Relaxed structures: Fe13Ga9

One point defect at a time was put into Fe13Ga9: Fe vacancy (site 4 of 6); Fe vacancy (site 5 of 6); H interstitial. The perfect cell has 44 atoms. Its lattice was held, and the atoms relaxed.

Fe13Ga9 (C2/m), spin-polarized, relaxed in r2SCAN:
{"group": "C2/m", "cell": {"a": 9.973, "b": 8.133, "c": 8.603, "beta": 124.75}, "sites": [["Fe", "2a", 0, 0, 0], ["Fe", "4f", 0.25, 0.25, 0.5], ["Fe", "4h", 0, 0.2691, 0.5], ["Fe", "4i", 0.0274, 0.5, 0.3258], ["Fe", "4i", 0.2416, 0.5, 0.9893], ["Fe", "8j", 0.2084, 0.2529, 0.155], ["Ga", "2b", 0, 0.5, 0], ["Ga", "4i", 0.1701, 0, 0.6158], ["Ga", "4i", 0.2293, 0.5, 0.6666], ["Ga", "8j", 0.0256, 0.2044, 0.8012]]}

Fe13Ga9 (C2/m), spin-polarized, relaxed in PBEsol:
{"group": "C2/m", "cell": {"a": 9.808, "b": 7.906, "c": 8.456, "beta": 124.68}, "sites": [["Fe", "2a", 0, 0, 0], ["Fe", "4f", 0.25, 0.25, 0.5], ["Fe", "4h", 0, 0.2728, 0.5], ["Fe", "4i", 0.0512, 0.5, 0.3208], ["Fe", "4i", 0.2365, 0.5, 0.9813], ["Fe", "8j", 0.192, 0.2641, 0.1574], ["Ga", "2b", 0, 0.5, 0], ["Ga", "4i", 0.1614, 0, 0.6091], ["Ga", "4i", 0.2165, 0.5, 0.669], ["Ga", "8j", 0.0391, 0.2053, 0.8048]]}

A neutral Fe vacancy (site 4 of 6) in Fe13Ga9 (C2/m), 44-atom cell, spin-polarized, relaxed in r2SCAN:
43
Lattice="0 -8.1325 0 -0.0854 4.0663 -7.0687 9.9732 0 -0.0041" pbc="T T T"
Fe -0.023 -4.066 -6.955
Fe 7.386 0 -6.959
Fe 6.041 -2.144 -6.004
Fe 6.041 2.144 -6.004
Fe 1.012 -1.899 -5.9
Fe 1.012 1.899 -5.9
Ga 8.536 -2.419 -5.666
Ga 3.543 -1.663 -5.678
Ga 3.543 1.663 -5.678
Ga 8.536 2.419 -5.666
Ga 1.323 -4.066 -4.795
Fe 4.018 -4.066 -4.841
Fe 8.705 0 -4.778
Ga 6.013 0 -4.749
Ga 6.485 -4.066 -4.333
Ga 1.365 0 -4.258
Fe -0.016 -6.06 -3.552
Fe 4.963 -6.059 -3.59
Fe -0.016 -2.072 -3.552
Fe 4.963 -2.074 -3.59
Fe 2.459 -5.939 -3.485
Fe 2.459 -2.193 -3.485
Fe 7.471 -1.846 -3.506
Fe 7.471 1.846 -3.506
Ga 3.625 0 -2.778
Ga 8.552 -4.066 -2.674
Ga 3.857 -4.066 -2.404
Fe 1.205 -4.066 -2.278
Fe 6.297 0 -2.313
Ga 8.947 0 -2.338
Ga 6.239 -5.711 -1.42
Ga 6.239 -2.422 -1.42
Ga 1.283 -6.497 -1.32
Ga 1.283 -1.636 -1.32
Fe 3.758 -6.107 -1.162
Fe 3.758 -2.025 -1.162
Fe 8.671 -6.083 -1.078
Fe 8.671 -2.05 -1.078
Fe 2.415 -4.066 -0.094
Ga 4.839 0 -0.138
Fe 7.397 0 -0.118
Fe 4.946 -4.066 -0.018
Ga 9.923 -4.066 -0.043

A neutral Fe vacancy (site 4 of 6) in Fe13Ga9 (C2/m), 44-atom cell, spin-polarized, relaxed in PBEsol:
43
Lattice="0 -7.9065 0 -0.0901 3.9532 -6.9537 9.8084 0 0.0047" pbc="T T T"
Fe 9.687 -3.953 -6.934
Fe 7.316 0 -6.8
Fe 5.861 -2.127 -5.865
Fe 5.861 2.127 -5.865
Fe 0.964 -1.836 -5.831
Fe 0.964 1.836 -5.831
Ga 8.343 -2.311 -5.607
Ga 3.442 -1.639 -5.612
Ga 3.442 1.639 -5.612
Ga 8.343 2.311 -5.607
Ga 1.191 -3.953 -4.744
Fe 3.883 -3.953 -4.701
Ga 5.99 0 -4.66
Fe 8.694 0 -4.72
Ga 6.31 -3.953 -4.241
Ga 1.358 0 -4.225
Fe -0.04 -5.92 -3.469
Fe 4.859 -5.917 -3.472
Fe 2.387 -5.743 -3.478
Fe 2.387 -2.164 -3.478
Fe -0.04 -1.987 -3.469
Fe 4.859 -1.989 -3.472
Fe 7.31 -1.777 -3.471
Fe 7.31 1.777 -3.471
Ga 8.363 -3.953 -2.694
Ga 3.451 0 -2.697
Ga 3.677 -3.953 -2.32
Ga 8.617 0 -2.29
Fe 1.031 -3.953 -2.247
Fe 5.898 0 -2.214
Ga 1.406 -6.325 -1.281
Ga 6.29 -5.593 -1.337
Ga 6.29 -2.314 -1.337
Ga 1.406 -1.581 -1.281
Fe 3.87 -5.986 -1.128
Fe 8.75 -5.824 -1.098
Fe 8.75 -2.083 -1.098
Fe 3.87 -1.921 -1.128
Fe 2.409 -3.953 -0.148
Fe 7.259 0 -0.128
Ga -0.001 -3.953 -0.011
Fe 4.91 -3.953 -0.013
Ga 4.754 0 -0.024

A neutral Fe vacancy (site 5 of 6) in Fe13Ga9 (C2/m), 44-atom cell, spin-polarized, relaxed in r2SCAN:
43
Lattice="0 -8.1325 0 -0.0854 4.0663 -7.0687 9.9732 0 -0.0041" pbc="T T T"
Fe 2.395 -4.066 -6.985
Ga 4.875 -4.066 -7.024
Fe 4.917 0 -7.033
Fe 7.459 0 -6.999
Fe 6.169 -2.081 -5.955
Fe 6.169 2.081 -5.955
Fe 1.174 -2.021 -5.949
Fe 1.174 2.021 -5.949
Ga 8.619 -2.412 -5.688
Ga 3.647 -1.661 -5.664
Ga 3.647 1.661 -5.664
Ga 8.619 2.412 -5.688
Fe 8.877 0 -4.914
Fe 3.603 -4.066 -4.778
Ga 6.159 0 -4.699
Ga 0.996 -4.066 -4.481
Ga 1.452 0 -4.367
Ga 6.306 -4.066 -4.294
Fe 9.926 -1.948 -3.578
Fe 9.926 1.948 -3.578
Fe 2.486 -5.926 -3.498
Fe 2.486 -2.207 -3.498
Fe 4.969 -2.001 -3.541
Fe 7.439 -1.902 -3.519
Fe 7.439 1.902 -3.519
Fe 4.969 2.001 -3.541
Ga 8.682 -4.066 -2.78
Ga 3.529 0 -2.725
Ga 8.751 0 -2.419
Ga 3.904 -4.066 -2.347
Fe 6.109 0 -2.219
Ga 1.227 -6.288 -1.392
Ga 6.217 -5.681 -1.411
Ga 6.217 -2.452 -1.411
Ga 1.227 -1.844 -1.392
Fe 3.715 -6.17 -1.104
Fe 8.646 -6.092 -1.136
Fe 3.715 -1.963 -1.104
Fe 8.646 -2.041 -1.136
Ga 0.042 -4.066 -0.155
Fe 2.507 -4.066 -0.124
Fe 7.435 0 -0.087
Fe 0 0 -0.031

A neutral Fe vacancy (site 5 of 6) in Fe13Ga9 (C2/m), 44-atom cell, spin-polarized, relaxed in PBEsol:
43
Lattice="0 -7.9065 0 -0.0901 3.9532 -6.9537 9.8084 0 0.0047" pbc="T T T"
Fe 4.825 0 -6.923
Fe 2.339 -3.953 -6.834
Fe 7.339 0 -6.839
Fe 5.959 -2.096 -5.85
Fe 1.055 -1.917 -5.883
Fe 1.055 1.917 -5.883
Fe 5.959 2.096 -5.85
Ga 8.407 -2.347 -5.571
Ga 3.516 -1.625 -5.589
Ga 3.516 1.625 -5.589
Ga 8.407 2.347 -5.571
Fe 8.704 0 -4.758
Fe 3.713 -3.953 -4.708
Ga 6.048 0 -4.651
Ga 1.061 -3.953 -4.454
Ga 1.375 0 -4.275
Ga 6.256 -3.953 -4.189
Fe 2.444 -5.779 -3.471
Fe 2.444 -2.127 -3.471
Fe 4.872 -1.962 -3.486
Fe -0.045 -1.921 -3.514
Fe -0.045 1.921 -3.514
Fe 4.872 1.962 -3.486
Fe 7.323 -1.816 -3.447
Fe 7.323 1.816 -3.447
Ga 8.544 -3.953 -2.702
Ga 3.474 0 -2.692
Ga 3.769 -3.953 -2.305
Ga 8.643 0 -2.317
Fe 5.987 0 -2.229
Ga 1.244 -6.136 -1.399
Ga 6.168 -5.555 -1.36
Ga 6.168 -2.351 -1.36
Ga 1.244 -1.771 -1.399
Fe 3.687 -6.021 -1.092
Fe 8.595 -5.863 -1.064
Fe 8.595 -2.044 -1.064
Fe 3.687 -1.886 -1.092
Ga 0.048 -3.953 -0.115
Fe 2.475 -3.953 -0.121
Fe 7.304 0 -0.124
Fe 0.003 0 -0.008
Ga 4.872 0 -0.006

A neutral H interstitial in Fe13Ga9 (C2/m), 44-atom cell, spin-polarized, relaxed in r2SCAN:
45
Lattice="0 -8.1325 0 -0.0854 4.0663 -7.0687 9.9732 0 -0.0041" pbc="T T T"
Fe 4.911 0.066 -7.058
Fe 2.469 -4.087 -7.028
Fe 7.429 -0.039 -7.01
Fe -0.044 3.973 -7.019
Fe 1.281 -2.06 -5.96
Fe 6.188 -2.084 -5.98
Fe 0.981 1.833 -5.974
Fe 6.041 2.138 -6.043
Ga 3.508 1.864 -5.815
Ga 8.677 -2.435 -5.698
Ga 8.515 2.381 -5.668
Ga 3.682 -1.517 -5.622
Fe 3.882 -3.915 -4.873
Ga 1.218 -4.165 -4.752
Ga 6.096 0.038 -4.755
Fe 8.705 -0.028 -4.797
Ga 6.434 -4.085 -4.336
Ga 1.349 -0.058 -4.307
H 3.677 1.091 -4.101
Fe 4.979 2.047 -3.663
Fe 0.027 -2.119 -3.571
Fe 5.015 -2.011 -3.572
Fe 7.516 -1.889 -3.551
Fe 0.004 2.011 -3.614
Fe 2.5 -6.012 -3.474
Fe 2.509 -2.228 -3.528
Fe 7.487 1.845 -3.479
Ga 8.61 -4.1 -2.71
Ga 3.625 -0.03 -2.565
Ga 3.979 -4.119 -2.412
Ga 8.997 -0.037 -2.366
Fe 1.351 -4.125 -2.311
Fe 6.394 -0.045 -2.331
Ga 1.153 -6.522 -1.407
Ga 6.125 -5.729 -1.439
Ga 6.272 -2.437 -1.441
Ga 1.266 -1.741 -1.388
Fe 3.739 -2.045 -1.18
Fe 8.558 -6.116 -1.121
Fe 8.7 -2.095 -1.097
Fe 3.56 -6.085 -1.031
Ga 9.962 -4.176 -0.069
Fe 2.457 -4.07 -0.088
Fe 7.473 -0.001 -0.11
Ga 5.015 0.059 -0.115

A neutral H interstitial in Fe13Ga9 (C2/m), 44-atom cell, spin-polarized, relaxed in PBEsol:
45
Lattice="0 -7.9065 0 -0.0901 3.9532 -6.9537 9.8084 0 0.0047" pbc="T T T"
Fe 2.421 -3.952 -6.88
Fe 7.33 -0.039 -6.864
Fe 1.317 -1.976 -5.859
Fe 6.181 -2.038 -5.859
Fe 0.914 1.769 -5.882
Fe 5.861 2.135 -5.905
Ga 3.388 1.8 -5.746
Ga 8.599 -2.417 -5.6
Ga 3.699 -1.503 -5.557
Ga 8.323 2.271 -5.606
Fe 3.774 -3.87 -4.759
Ga 1.123 -4.044 -4.672
Ga 6.018 0.045 -4.671
Fe 8.645 -0.05 -4.745
Ga 1.326 -0.049 -4.257
Ga 6.26 -3.959 -4.249
H 3.57 1.079 -4.034
Fe 2.391 -5.829 -3.468
Fe 2.464 -2.154 -3.528
Fe 0.033 -2.048 -3.464
Fe 4.935 -1.942 -3.454
Fe 7.375 -1.832 -3.545
Fe 9.741 1.919 -3.52
Fe 4.851 1.995 -3.537
Fe 7.301 1.798 -3.434
Ga 8.423 -3.989 -2.724
Ga 3.47 -0.033 -2.543
Ga 3.752 -3.937 -2.338
Ga 8.679 -0.088 -2.317
Fe 1.128 -4.016 -2.247
Fe 6.049 0.001 -2.242
Ga 1.156 -6.37 -1.39
Ga 6.05 -5.522 -1.39
Ga 6.361 -2.313 -1.374
Ga 1.436 -1.714 -1.351
Fe 3.548 -5.942 -1.058
Fe 8.455 -5.927 -1.13
Fe 8.82 -2.177 -1.083
Fe 3.952 -1.862 -1.128
Fe 2.433 -3.965 -0.113
Fe 7.346 -0.01 -0.12
Ga 4.931 -7.764 -0.032
Ga 0.022 -4.15 -0.021
Fe 4.93 -3.837 -0.012
Fe 0.025 -0.139 -0.016
